Relaxed structures from a DFT study of interstitial H in amorphous In-Ga-Zn oxide (In:Ga:Zn = 1:3:6)

They can include metastable forms and reference structures, such as a clean host or a free molecule. Learned potentials proposed many of the starting structures, and made any amorphous part.

A periodic cell (Ga21HIn7O84Zn42, charge +1), relaxed in r2SCAN:
155
Lattice="12.533 0 0 0 12.533 0 0 0 12.533" pbc="T T T"
Zn 12.248 8.661 0.055
Zn 7.909 0.01 0.246
Ga 12.343 5.497 0.213
Ga 5.675 9.841 0.16
Zn 10.535 2.545 0.304
O 1.61 5.127 0.37
Zn 9.888 10.275 0.365
In 8.291 4.608 0.549
Zn 2.699 11.116 0.546
O 6.224 4.961 0.769
O 3.758 7.5 0.881
O 8.197 9.528 0.9
O 11.741 10.435 0.858
O 11.395 4.198 1.091
O 12.052 7.08 1.232
O 11.258 1.004 1.263
O 8.624 2.719 1.298
Zn 4.761 0.968 1.499
Zn 2.668 6.075 1.595
O 1.903 9.674 1.579
O 6.72 0.231 1.723
O 5.146 10.051 1.895
O 3.152 12.486 1.854
O 8.811 5.816 2.212
Zn 10.423 6.774 2.23
Zn 5.46 4.23 2.335
Zn 7.367 1.879 2.435
Zn 0.285 10.348 2.457
In 3.47 8.868 2.643
Zn 8.092 8.944 2.695
O 5.238 2.378 2.768
Zn 12.095 4.083 2.894
O 3.992 5.304 2.941
Ga 11.504 0.807 3.021
Zn 5.986 11.426 2.957
Zn 0.31 7.371 3.1
O 9.948 8.476 3.085
O 0.358 12.155 3.22
O 2.12 6.988 3.317
Ga 2.185 12.371 3.398
O 9.837 0.327 3.726
O 11.605 5.914 3.658
H 8.182 3.465 3.783
O 1.286 4.051 3.818
O 11.539 2.449 3.919
Ga 8.115 5.999 3.914
O 7.27 7.636 3.9
O 7.516 10.503 3.86
O 6.562 4.983 3.962
Zn 5.29 6.5 4.029
O 0.021 9.144 3.968
O 7.929 2.642 4.23
Ga 2.533 5.3 4.154
O 5.103 0.101 4.335
O 2.494 1.399 4.324
Ga 4.284 1.794 4.29
O 4.538 8.277 4.284
O 2.622 10.803 4.337
Ga 8.976 11.465 4.486
Ga 10.805 8.923 4.6
Zn 9.788 2.038 4.776
Zn 0.967 2.549 5.009
O 9.259 5.436 5.339
In 6.421 8.979 5.317
Zn 6.473 3.579 5.364
Ga 11.119 5.881 5.415
Zn 1.29 9.789 5.363
O 10.094 10.37 5.475
O 4.679 3.005 5.607
Zn 3.79 11.435 5.71
O 3.261 5.512 5.806
Zn 6.353 12.416 5.772
O 11.123 7.658 5.909
Zn 3.638 7.469 6.034
O 8.264 12.252 5.984
O 5.48 10.656 6.199
O 12.507 1.272 6.316
O 5.607 7.208 6.287
O 11.781 4.66 6.545
O 2.212 8.546 6.524
O 9.493 2.666 6.632
O 1.898 3.275 6.889
Ga 3.659 3.919 6.925
O 7.127 4.518 6.924
O 7.804 9.345 6.902
O 0.227 10.49 6.944
O 3.383 0.23 7.038
Ga 8.972 4.457 6.965
Zn 11.434 2.73 7.131
O 6.343 1.105 7.301
Zn 11.659 8.769 7.347
Ga 9.249 10.684 7.279
Ga 12.17 12.225 7.308
Zn 1.88 1.394 7.429
Ga 6.093 5.953 7.466
In 8.418 0.961 7.679
O 10.392 12.188 7.808
Zn 0.737 4.598 7.875
Zn 6.426 10.516 7.912
Ga 4.693 0.977 8.077
O 4.573 5.151 8.142
Zn 1.655 9.209 8.163
O 10.046 9.297 8.316
Zn 8.367 8.252 8.408
O 4.09 2.644 8.476
O 7.967 11.502 8.597
O 0.705 0.46 8.718
O 9.416 5.094 8.661
O 11.991 3.389 8.87
O 7.051 6.745 8.873
O 12.528 8.324 9.02
O 5.197 9.627 9.006
O 1.589 5.812 9.116
O 9.208 1.662 9.386
Zn 3.436 6.032 9.503
O 2.338 10.308 9.491
Zn 5.096 3.728 9.68
O 4.704 12.412 9.65
Ga 7.991 5.402 9.811
Ga 4.045 10.635 9.934
Zn 10.354 0.171 9.995
Zn 0.197 2.018 9.982
O 7.005 3.85 9.967
Zn 10.77 4.341 10.022
Zn 5.949 8.216 10.039
Zn 11.055 9.445 10.002
Zn 1.017 11.539 9.981
Ga 0.485 6.91 10.111
O 7.857 8.997 10.137
Zn 8.018 10.906 10.446
O 11.681 11.222 10.416
O 4.2 7.414 10.543
Ga 8.195 2.547 10.595
O 1.802 2.557 10.831
O 4.149 4.765 11.036
O 11.844 5.727 10.966
Ga 5.644 0.351 11.173
O 11.378 1.411 11.201
O 7.166 1.308 11.414
O 9.464 3.643 11.402
Zn 2.413 4.141 11.516
O 8.251 6.071 11.503
O 1.129 7.933 11.503
Zn 2.616 1.155 11.69
O 10.426 8.687 11.675
O 6.443 11.259 11.719
O 9.296 11.768 11.721
Zn 2.936 8.39 11.791
O 3.957 10.163 11.79
In 8.405 8.07 11.925
O 1.526 12.126 11.855
O 6.235 8.153 12.135
O 4.416 1.204 12.178
In 5.101 6.318 12.239
In 11.99 12.284 12.34

A periodic cell (Ga21HIn7O84Zn42, charge +1), relaxed in HSE06:
155
Lattice="12.533 0 0 0 12.533 0 0 0 12.533" pbc="T T T"
Zn 12.223 8.64 0.055
Ga 5.654 9.84 0.145
Zn 7.897 0.029 0.227
Ga 12.349 5.49 0.214
Zn 10.53 2.549 0.308
Zn 9.892 10.27 0.332
O 1.613 5.13 0.371
In 8.269 4.613 0.539
Zn 2.701 11.115 0.562
O 6.213 4.976 0.753
O 3.759 7.491 0.871
O 8.226 9.488 0.9
O 11.741 10.428 0.857
O 11.418 4.186 1.091
O 12.05 7.064 1.238
O 11.209 0.976 1.262
O 8.592 2.726 1.263
Zn 4.768 0.979 1.5
Zn 2.667 6.074 1.6
O 1.928 9.677 1.609
O 6.721 0.236 1.721
O 5.146 10.049 1.882
O 3.158 12.498 1.857
O 8.811 5.788 2.213
Zn 10.431 6.734 2.248
Zn 5.457 4.247 2.329
Zn 7.362 1.89 2.431
Zn 0.294 10.351 2.455
In 3.495 8.843 2.621
Zn 8.108 8.936 2.703
O 5.242 2.393 2.766
Zn 12.108 4.071 2.9
O 3.995 5.314 2.944
Zn 6.003 11.42 2.948
Ga 11.497 0.8 3.013
Zn 0.309 7.371 3.11
O 9.938 8.417 3.125
O 0.369 12.172 3.18
O 2.116 6.978 3.315
Ga 2.189 12.384 3.398
O 9.852 0.309 3.747
O 11.618 5.9 3.674
H 8.196 3.468 3.776
O 1.303 4.044 3.815
O 11.544 2.433 3.913
Ga 8.119 6.001 3.91
O 7.261 7.629 3.904
O 7.528 10.499 3.856
O 6.571 4.982 3.954
Zn 5.297 6.498 4.046
O 0.01 9.148 3.966
O 7.946 2.647 4.218
Ga 2.538 5.297 4.152
O 5.121 0.112 4.33
O 2.511 1.408 4.317
Ga 4.297 1.798 4.287
O 4.536 8.281 4.273
O 2.601 10.844 4.367
Ga 8.98 11.455 4.498
Ga 10.806 8.909 4.61
Zn 9.795 2.029 4.779
Zn 0.982 2.547 5.011
O 9.26 5.443 5.342
In 6.421 8.969 5.315
Zn 6.482 3.588 5.353
Ga 11.119 5.877 5.423
Zn 1.282 9.8 5.364
O 10.086 10.35 5.479
O 4.691 3.005 5.605
Zn 3.801 11.449 5.713
O 3.266 5.511 5.798
Zn 6.36 12.414 5.774
O 11.143 7.65 5.913
Zn 3.622 7.472 6.02
O 8.271 12.248 5.988
O 5.489 10.648 6.18
O 12.511 1.274 6.33
O 5.602 7.205 6.276
O 2.218 8.568 6.527
O 9.491 2.665 6.635
O 11.781 4.66 6.55
O 1.91 3.276 6.897
Ga 3.668 3.914 6.921
O 7.129 4.531 6.912
O 7.8 9.337 6.894
O 3.396 0.242 7.045
Ga 8.969 4.454 6.962
O 0.215 10.497 6.95
Zn 11.433 2.735 7.144
O 6.354 1.084 7.315
Ga 9.248 10.679 7.282
Ga 12.165 12.229 7.321
Zn 1.879 1.388 7.431
Zn 11.652 8.768 7.353
Ga 6.091 5.956 7.458
In 8.422 0.944 7.683
O 10.389 12.184 7.806
Zn 0.741 4.595 7.88
Zn 6.425 10.506 7.896
Ga 4.701 0.984 8.081
O 4.574 5.157 8.13
Zn 1.641 9.232 8.162
O 10.041 9.296 8.315
Zn 8.364 8.253 8.404
O 4.111 2.651 8.471
O 7.969 11.49 8.588
O 0.698 0.464 8.726
O 9.407 5.098 8.654
O 11.994 3.393 8.882
O 7.047 6.739 8.865
O 12.529 8.325 9.02
O 5.201 9.647 9.017
O 1.586 5.824 9.118
O 9.191 1.651 9.384
Zn 3.437 6.03 9.495
O 2.34 10.337 9.478
Zn 5.099 3.743 9.679
O 4.702 12.421 9.654
Ga 7.989 5.405 9.808
Ga 4.04 10.65 9.931
Zn 10.343 0.171 10.02
Zn 0.198 2.024 9.999
O 7.008 3.856 9.961
Zn 10.767 4.36 10.019
Zn 5.943 8.22 10.031
Zn 11.06 9.45 9.995
Zn 1.014 11.553 10
Ga 0.485 6.915 10.114
O 7.853 8.988 10.134
Zn 7.987 10.899 10.44
O 11.681 11.223 10.435
O 4.2 7.412 10.539
Ga 8.192 2.552 10.586
O 1.79 2.555 10.876
O 4.149 4.778 11.033
O 11.852 5.732 10.972
Ga 5.632 0.357 11.175
O 11.379 1.403 11.215
O 7.155 1.312 11.391
O 9.451 3.652 11.392
Zn 2.424 4.141 11.525
O 8.248 6.077 11.498
O 1.122 7.943 11.5
Zn 2.602 1.158 11.741
O 10.418 8.677 11.657
O 6.425 11.263 11.72
O 9.273 11.757 11.707
Zn 2.934 8.384 11.78
O 3.945 10.166 11.782
In 8.399 8.069 11.913
O 1.514 12.128 11.881
O 6.227 8.16 12.126
O 4.414 1.211 12.182
In 5.099 6.33 12.228
In 11.988 12.282 12.352

A periodic cell (Ga21HIn7O84Zn42, charge -1), relaxed in r2SCAN:
155
Lattice="12.533 0 0 0 12.533 0 0 0 12.533" pbc="T T T"
Zn 10.682 2.534 0.143
Zn 12.207 8.67 0.077
Ga 12.315 5.49 0.183
Ga 5.693 9.838 0.179
Zn 8.152 0.681 0.298
O 1.574 5.073 0.337
Zn 9.833 10.385 0.408
In 8.275 4.462 0.468
Zn 2.695 11.113 0.573
O 6.248 4.972 0.747
O 3.735 7.468 0.856
O 11.729 10.452 0.901
O 8.187 9.518 0.95
O 11.375 4.175 1.056
O 8.454 2.484 1.184
O 12.005 7.049 1.216
O 11.295 1.044 1.269
Zn 4.756 0.956 1.529
Zn 2.639 6.04 1.548
O 1.894 9.662 1.602
O 6.702 0.301 1.671
O 5.17 10.022 1.92
O 3.142 12.469 1.878
O 8.81 5.648 2.195
Zn 10.371 6.693 2.216
Zn 5.462 4.202 2.283
Zn 0.285 10.357 2.491
In 3.481 8.836 2.626
Zn 7.315 1.879 2.671
Zn 8.109 8.922 2.745
O 5.133 2.403 2.777
Zn 12.039 4.053 2.89
O 3.952 5.251 2.86
Zn 6.08 11.445 2.881
Ga 11.466 0.821 3.041
Zn 0.277 7.339 3.08
O 9.969 8.414 3.065
O 0.344 12.177 3.239
O 2.088 6.94 3.281
Ga 2.179 12.371 3.424
O 11.578 5.88 3.646
O 9.814 0.299 3.689
O 1.258 4.024 3.801
O 11.44 2.466 3.93
O 6.506 4.955 3.939
Ga 8.105 5.878 3.892
O 7.335 7.58 3.949
O 7.546 10.512 3.878
Zn 5.252 6.427 3.994
O 0.021 9.109 3.962
Ga 2.531 5.259 4.115
O 5.081 0.084 4.307
Ga 4.283 1.788 4.316
O 4.539 8.181 4.252
O 2.604 10.789 4.344
O 2.486 1.392 4.365
O 7.699 2.246 4.468
Ga 9 11.477 4.54
Ga 10.799 8.885 4.59
Zn 9.592 2.124 4.685
Zn 0.938 2.559 5.013
Zn 6.552 3.51 5.308
O 9.257 5.401 5.349
Ga 11.11 5.838 5.416
In 6.456 8.934 5.354
Zn 1.308 9.735 5.353
O 10.119 10.336 5.465
O 4.744 2.924 5.67
O 3.361 5.466 5.726
Zn 3.816 11.431 5.698
Zn 6.403 12.364 5.653
O 11.137 7.622 5.901
Zn 3.651 7.441 6.024
O 5.458 10.572 6.108
O 8.301 12.226 6.079
O 0.021 1.286 6.319
O 5.58 7.288 6.404
O 11.876 4.631 6.492
O 2.176 8.451 6.516
O 9.507 2.691 6.617
O 1.968 3.287 6.915
Ga 3.739 3.884 6.931
O 7.079 4.579 6.879
O 7.792 9.449 6.946
O 0.279 10.448 6.935
Ga 8.906 4.419 6.973
O 3.274 0.148 7.073
Zn 11.389 2.715 7.133
Zn 11.65 8.752 7.34
Ga 9.273 10.737 7.325
Ga 12.221 12.193 7.275
Zn 1.848 1.396 7.372
O 6.162 0.346 7.522
Ga 6.092 5.988 7.511
In 8.302 1.01 7.775
O 10.485 12.148 7.772
Zn 0.773 4.595 7.86
Zn 6.417 10.797 7.896
Zn 1.667 9.181 8.147
Ga 4.558 0.854 8.173
O 4.57 5.154 8.155
O 10.06 9.287 8.317
H 7.335 2.437 8.511
O 4.248 2.616 8.457
Zn 8.309 8.381 8.459
O 0.734 0.408 8.708
O 9.378 5.041 8.675
O 8.133 11.531 8.73
O 12.037 3.391 8.847
O 7.064 6.804 8.911
O 12.515 8.32 9.026
O 5.269 9.801 9.044
O 1.59 5.833 9.107
O 9.507 1.666 9.346
Zn 3.435 6.043 9.506
O 2.327 10.193 9.553
Zn 5.138 3.735 9.71
Zn 0.282 2.005 9.914
Ga 8.028 5.503 9.87
O 4.384 12.495 9.883
Zn 10.441 0.156 10
Zn 10.758 4.266 9.998
Zn 5.962 8.331 10.046
Zn 11.028 9.454 10.003
Ga 4.019 10.634 10.016
Zn 1.028 11.491 9.974
Ga 0.464 6.903 10.108
Ga 8.165 2.568 10.243
O 6.963 4.056 10.245
O 7.884 9.073 10.22
O 4.22 7.454 10.504
O 11.694 11.214 10.464
Zn 8.036 11.028 10.595
O 1.954 2.522 10.652
O 11.825 5.696 10.934
O 4.114 4.788 11.034
O 7.213 1.271 11.134
Ga 5.662 0.355 11.25
O 11.56 1.418 11.225
O 9.442 3.541 11.35
Zn 2.776 1.071 11.46
Zn 2.396 4.08 11.504
O 1.093 7.893 11.537
O 8.448 6.093 11.557
O 10.421 8.77 11.709
O 6.363 11.225 11.674
Zn 2.909 8.372 11.766
O 1.589 12.122 11.823
O 3.929 10.111 11.851
O 9.305 11.934 11.871
In 8.423 8.089 11.974
O 6.239 8.137 12.144
O 4.481 1.323 12.223
In 5.102 6.316 12.21
In 12.059 12.283 12.382

A periodic cell (Ga21HIn7O84Zn42, charge -1), relaxed in r2SCAN:
155
Lattice="12.533 0 0 0 12.533 0 0 0 12.533" pbc="T T T"
Zn 12.206 8.651 0.07
Zn 10.642 2.519 0.17
Ga 12.302 5.49 0.186
Ga 5.707 9.811 0.217
O 1.559 5.063 0.342
Zn 8.149 0.563 0.371
In 8.331 4.484 0.573
Zn 9.807 10.238 0.587
Zn 2.598 11.069 0.554
O 6.267 4.89 0.773
O 3.758 7.411 0.897
O 11.72 10.419 0.887
O 8.12 9.425 0.989
O 8.524 2.447 1.118
O 11.334 4.19 1.058
O 11.401 1.061 1.208
O 11.995 7.046 1.217
Zn 4.742 0.954 1.536
Zn 2.642 5.989 1.57
O 1.909 9.598 1.624
O 6.694 0.288 1.702
O 3.147 12.422 1.845
O 5.186 9.985 1.96
O 8.793 5.698 2.258
Zn 10.36 6.746 2.26
Zn 5.503 4.196 2.366
Zn 0.297 10.353 2.459
Zn 7.346 1.871 2.64
In 3.514 8.787 2.659
O 5.168 2.368 2.787
Zn 8.089 8.899 2.808
Zn 12.039 4.075 2.876
O 3.901 5.146 2.863
Zn 6.056 11.436 2.92
Ga 11.485 0.784 2.978
O 10.018 8.534 2.99
Zn 0.3 7.368 3.051
O 2.096 6.922 3.297
O 0.356 12.15 3.255
Ga 2.198 12.338 3.401
O 9.826 0.298 3.647
O 11.601 5.907 3.633
O 1.232 4.022 3.829
O 11.517 2.432 3.872
O 0.03 9.122 3.948
O 7.533 10.523 3.897
O 6.477 4.952 4.033
Ga 8.076 5.864 3.978
Ga 2.502 5.242 4.138
O 7.488 7.614 4.118
Zn 5.076 6.241 4.213
O 2.521 1.367 4.327
Ga 4.32 1.772 4.328
O 7.867 2.486 4.3
O 4.572 8.098 4.286
O 2.619 10.761 4.335
O 5.103 0.066 4.363
Ga 8.994 11.498 4.523
Zn 9.692 2.208 4.641
Ga 10.801 8.931 4.568
Zn 0.938 2.471 4.914
O 9.329 5.418 5.341
Zn 1.297 9.731 5.341
Ga 11.16 5.882 5.41
In 6.44 8.902 5.405
Zn 6.658 3.409 5.452
O 10.107 10.362 5.467
O 4.773 2.937 5.653
O 3.495 5.499 5.665
Zn 3.769 11.409 5.731
Zn 6.342 12.208 5.76
O 11.14 7.668 5.874
Zn 3.64 7.511 6.092
O 8.262 12.201 6.072
O 5.377 10.495 6.159
O 0.092 1.315 6.302
O 11.951 4.715 6.511
O 2.099 8.421 6.525
O 9.64 2.778 6.563
O 5.515 7.391 6.59
O 7.168 4.754 6.85
Ga 3.804 3.86 6.944
O 0.29 10.466 6.924
H 7.073 2.373 6.967
O 2.029 3.342 6.951
Ga 8.981 4.472 6.965
O 7.757 9.505 7.014
O 3.233 0.142 7.082
Zn 11.484 2.78 7.088
Ga 12.28 12.218 7.24
Zn 11.644 8.766 7.335
Ga 9.273 10.79 7.334
Zn 1.866 1.464 7.404
In 8.16 1.119 7.621
Ga 6.097 6.025 7.57
O 6.114 0.159 7.686
O 10.522 12.236 7.681
Zn 0.82 4.627 7.878
Zn 6.44 10.732 8.012
Ga 4.506 0.759 8.24
O 4.599 5.108 8.183
Zn 1.637 9.186 8.156
O 10.056 9.314 8.293
O 4.281 2.545 8.466
Zn 8.317 8.395 8.488
O 0.737 0.433 8.709
O 9.436 5.1 8.678
O 12.074 3.39 8.848
O 8.264 11.603 8.801
O 7.074 6.8 8.989
O 12.487 8.312 9.03
O 1.617 5.847 9.137
O 5.249 9.752 9.11
O 9.247 1.775 9.221
Zn 3.459 5.996 9.541
O 2.292 10.194 9.562
Zn 10.393 0.22 9.657
Zn 5.124 3.67 9.739
Ga 8.041 5.435 9.855
Zn 0.248 1.993 9.965
O 7.03 3.892 9.994
Zn 10.793 4.305 9.962
Zn 10.975 9.425 10.014
Zn 0.983 11.492 9.973
O 4.329 12.44 9.953
Ga 0.475 6.914 10.116
Zn 5.961 8.286 10.085
Ga 3.983 10.579 10.063
O 7.897 9.097 10.245
O 11.604 11.22 10.325
Ga 8.224 2.541 10.494
O 4.22 7.393 10.559
Zn 8.109 11.043 10.657
O 1.89 2.469 10.775
O 11.827 5.711 10.938
O 11.334 1.385 11.074
O 4.148 4.722 11.067
O 7.21 1.208 11.202
Ga 5.631 0.308 11.292
O 9.484 3.605 11.377
Zn 2.42 4.04 11.548
O 1.104 7.897 11.544
Zn 2.7 0.994 11.576
O 8.328 6.036 11.57
O 10.402 8.716 11.723
O 6.385 11.204 11.718
Zn 2.925 8.317 11.829
O 1.445 12.085 11.845
O 3.918 10.079 11.895
In 8.402 8.046 11.965
O 9.352 11.836 12.057
O 4.451 1.314 12.229
O 6.227 8.11 12.151
In 11.791 12.219 12.242
In 5.132 6.268 12.258

A periodic cell (Ga21HIn7O84Zn42, charge -1), relaxed in HSE06:
155
Lattice="12.533 0 0 0 12.533 0 0 0 12.533" pbc="T T T"
Zn 12.181 8.639 0.071
Zn 10.666 2.531 0.158
Ga 12.312 5.493 0.186
Ga 5.684 9.809 0.197
O 1.566 5.08 0.337
Zn 8.129 0.574 0.36
Zn 9.806 10.251 0.538
In 8.307 4.489 0.564
Zn 2.612 11.062 0.57
O 6.256 4.913 0.759
O 3.757 7.404 0.884
O 11.719 10.419 0.885
O 8.152 9.393 0.981
O 8.479 2.47 1.117
O 11.368 4.181 1.054
O 11.344 1.038 1.206
O 11.994 7.037 1.222
Zn 4.753 0.964 1.536
Zn 2.642 5.988 1.58
O 6.688 0.284 1.703
O 1.934 9.603 1.654
O 3.148 12.438 1.842
O 5.182 9.979 1.941
O 8.795 5.676 2.254
Zn 10.367 6.722 2.272
Zn 5.496 4.215 2.358
Zn 0.303 10.355 2.459
Zn 7.335 1.88 2.641
In 3.537 8.757 2.634
O 5.171 2.383 2.785
Zn 8.108 8.901 2.809
Zn 12.043 4.07 2.883
O 3.9 5.15 2.869
Zn 6.067 11.421 2.909
Ga 11.479 0.781 2.971
O 10.017 8.494 3.022
Zn 0.295 7.367 3.066
O 0.368 12.169 3.215
O 2.088 6.907 3.298
Ga 2.205 12.349 3.396
O 11.605 5.897 3.647
O 9.849 0.28 3.676
O 1.24 4.015 3.827
O 11.517 2.42 3.865
O 0.025 9.128 3.95
O 7.55 10.528 3.887
O 6.492 4.946 4.021
Ga 8.078 5.872 3.97
Ga 2.501 5.235 4.138
O 7.472 7.611 4.105
O 2.532 1.379 4.314
Ga 4.329 1.777 4.323
O 7.845 2.403 4.341
Zn 5.076 6.221 4.25
O 4.566 8.091 4.267
O 5.107 0.073 4.352
O 2.598 10.803 4.362
Ga 9.002 11.488 4.537
Ga 10.806 8.922 4.58
Zn 9.685 2.168 4.667
Zn 0.926 2.447 4.883
O 9.322 5.431 5.348
Zn 1.292 9.747 5.344
Zn 6.662 3.409 5.44
Ga 11.153 5.881 5.419
In 6.442 8.885 5.399
O 10.105 10.347 5.475
O 4.782 2.927 5.659
O 3.496 5.495 5.656
Zn 3.787 11.424 5.727
Zn 6.358 12.21 5.736
O 11.153 7.664 5.88
Zn 3.628 7.513 6.067
O 5.395 10.489 6.121
O 8.276 12.195 6.081
O 0.09 1.312 6.307
O 11.96 4.728 6.514
O 5.521 7.353 6.542
O 2.118 8.455 6.53
O 9.656 2.79 6.564
O 7.167 4.744 6.843
O 0.277 10.475 6.93
O 2.044 3.345 6.979
Ga 3.815 3.84 6.955
Ga 8.974 4.462 6.964
O 7.755 9.487 6.999
O 3.24 0.151 7.084
H 7.109 2.402 7.089
Zn 11.495 2.8 7.092
Zn 11.631 8.774 7.339
Ga 9.264 10.787 7.338
Ga 12.269 12.223 7.254
Zn 1.862 1.457 7.389
In 8.147 1.088 7.649
Ga 6.099 6.015 7.558
O 6.104 0.151 7.651
O 10.519 12.221 7.707
Zn 0.829 4.634 7.882
Zn 6.425 10.721 7.98
Ga 4.516 0.763 8.232
O 4.603 5.107 8.174
Zn 1.62 9.207 8.157
O 10.047 9.317 8.298
O 4.301 2.543 8.47
Zn 8.313 8.395 8.482
O 0.73 0.443 8.712
O 9.424 5.102 8.674
O 8.232 11.587 8.786
O 12.076 3.405 8.858
O 7.067 6.791 8.974
O 12.487 8.314 9.026
O 1.618 5.865 9.142
O 5.242 9.751 9.1
O 9.237 1.746 9.24
Zn 3.465 5.992 9.533
O 2.298 10.224 9.548
Zn 10.409 0.223 9.683
Zn 5.138 3.675 9.74
Ga 8.036 5.438 9.852
O 4.36 12.435 9.934
Zn 0.258 2.008 9.966
O 7.039 3.896 10
Zn 10.789 4.33 9.96
Zn 10.986 9.435 10.007
Zn 0.992 11.515 9.989
Ga 0.475 6.924 10.117
Zn 5.955 8.288 10.075
Ga 3.986 10.59 10.051
O 7.887 9.085 10.24
O 11.617 11.224 10.35
Ga 8.225 2.542 10.495
O 4.221 7.39 10.556
Zn 8.079 11.037 10.645
O 1.869 2.477 10.835
O 11.833 5.724 10.942
O 11.359 1.384 11.089
O 4.158 4.733 11.061
O 7.188 1.226 11.199
Ga 5.622 0.313 11.286
O 9.477 3.607 11.383
O 1.094 7.915 11.537
Zn 2.439 4.054 11.558
O 8.327 6.042 11.564
Zn 2.668 1.018 11.657
O 10.393 8.714 11.705
O 6.365 11.206 11.716
Zn 2.922 8.312 11.815
O 3.909 10.079 11.879
O 1.442 12.084 11.872
In 8.398 8.046 11.953
O 9.327 11.843 12.029
O 6.221 8.115 12.143
O 4.445 1.308 12.229
In 5.13 6.282 12.247
In 11.806 12.221 12.254

A periodic cell (Ga21HIn7O84Zn42, charge -1), relaxed in r2SCAN:
155
Lattice="12.533 0 0 0 12.533 0 0 0 12.533" pbc="T T T"
Zn 12.19 8.666 0.066
Zn 10.854 2.352 0.229
Ga 12.285 5.529 0.2
Ga 5.66 9.877 0.179
Zn 8.193 0.506 0.317
H 6.482 3.088 0.317
Zn 9.799 10.303 0.329
O 1.521 5.128 0.457
In 8.834 4.338 0.61
Zn 2.694 11.109 0.551
O 8.193 9.457 0.929
O 11.655 10.429 0.898
O 11.214 4.236 1.034
O 3.663 7.69 0.969
O 9.054 2.187 1.12
O 6.807 3.612 1.07
O 11.963 7.079 1.24
O 11.89 1.07 1.309
Zn 4.717 0.977 1.551
Zn 2.626 6.197 1.574
O 1.814 9.761 1.637
O 6.716 0.408 1.682
O 3.035 12.522 1.849
O 5.13 10.171 1.908
Zn 5.345 4.239 2.229
O 8.807 5.676 2.226
Zn 10.344 6.778 2.274
Zn 7.484 2.049 2.437
Zn 0.186 10.364 2.509
O 4.83 2.456 2.748
Zn 8.062 8.909 2.725
In 3.437 9.015 2.697
Zn 12.018 4.062 2.893
O 3.923 5.337 2.882
Zn 6.1 11.54 2.89
Ga 11.526 0.79 3.052
Zn 0.263 7.346 3.097
O 9.924 8.461 3.117
O 2.055 6.973 3.367
Ga 2.123 12.331 3.417
O 0.289 12.069 3.47
O 9.828 0.259 3.574
O 11.549 5.88 3.653
O 1.234 4 3.791
O 7.523 10.501 3.84
O 11.404 2.464 3.904
O 6.445 4.972 3.885
Ga 8.055 5.856 3.917
Zn 5.256 6.527 3.859
O 7.279 7.564 3.915
O 12.524 9.104 3.988
Ga 2.485 5.268 4.122
O 5.069 0.111 4.32
Ga 4.184 1.794 4.313
O 7.737 2.388 4.274
O 4.545 8.267 4.27
O 2.662 10.739 4.31
O 2.416 1.297 4.451
Ga 9.004 11.455 4.452
Zn 9.579 2.16 4.584
Ga 10.787 8.886 4.633
Zn 0.942 2.548 5.036
Zn 6.487 3.483 5.231
In 6.41 8.943 5.328
Zn 1.292 9.764 5.348
O 9.231 5.402 5.352
Ga 11.083 5.845 5.425
O 10.098 10.35 5.475
O 4.67 2.962 5.638
Zn 3.843 11.443 5.662
Zn 6.388 12.472 5.695
O 3.218 5.467 5.779
O 11.11 7.618 5.935
Zn 3.63 7.409 6.01
O 8.286 12.172 5.985
O 5.527 10.668 6.18
O 12.487 1.269 6.306
O 5.56 7.281 6.411
O 11.837 4.633 6.503
O 2.183 8.483 6.491
O 9.458 2.668 6.615
O 7.045 4.527 6.831
O 1.899 3.24 6.886
Ga 3.664 3.895 6.914
O 7.806 9.301 6.906
O 0.241 10.481 6.925
Ga 8.868 4.424 6.968
O 3.398 0.154 7.065
Zn 11.388 2.732 7.073
O 6.361 1.044 7.314
Zn 11.676 8.77 7.345
Ga 9.232 10.648 7.273
Ga 12.166 12.214 7.278
Zn 1.91 1.348 7.387
Ga 6.062 5.943 7.489
In 8.446 0.929 7.624
O 10.404 12.141 7.81
Zn 0.757 4.577 7.859
Zn 6.425 10.508 7.907
Ga 4.711 0.932 8.087
O 4.539 5.121 8.139
Zn 1.706 9.161 8.143
O 10.044 9.256 8.305
Zn 8.329 8.237 8.442
O 4.061 2.584 8.472
O 9.37 5.089 8.648
O 7.984 11.46 8.618
O 0.715 0.437 8.695
O 11.999 3.347 8.834
O 7.029 6.709 8.927
O 0.014 8.325 9.015
O 5.229 9.615 9.047
O 1.575 5.814 9.097
O 9.211 1.572 9.364
O 2.383 10.278 9.449
Zn 3.432 5.956 9.577
Zn 5.075 3.682 9.666
O 4.736 12.417 9.687
Zn 0.201 1.974 9.948
O 7.005 3.832 9.873
Zn 10.793 4.366 9.93
Ga 7.986 5.396 9.892
Zn 1.031 11.484 9.92
Zn 10.325 0.065 10.006
Zn 11.02 9.392 10
Ga 4.075 10.648 9.956
Ga 0.498 6.914 10.109
Zn 5.895 8.167 10.103
O 7.872 8.961 10.179
O 11.703 11.15 10.417
Ga 8.204 2.546 10.485
Zn 7.961 10.892 10.502
O 4.158 7.356 10.62
O 11.824 5.737 10.943
O 4.082 4.64 11.001
O 1.588 2.552 11.104
Ga 5.666 0.347 11.247
O 11.402 1.286 11.184
O 9.53 3.586 11.268
O 7.103 1.459 11.434
O 1.092 7.928 11.535
Zn 2.396 4.127 11.625
O 8.303 5.952 11.63
O 10.386 8.682 11.685
O 6.422 11.256 11.704
O 9.264 11.829 11.737
Zn 2.588 1.169 11.782
Zn 2.928 8.39 11.789
O 3.937 10.179 11.799
O 1.581 12.064 11.768
In 8.36 7.991 11.967
O 6.199 8.198 12.149
O 4.401 1.202 12.208
In 12.089 12.191 12.335
In 5.1 6.286 12.465
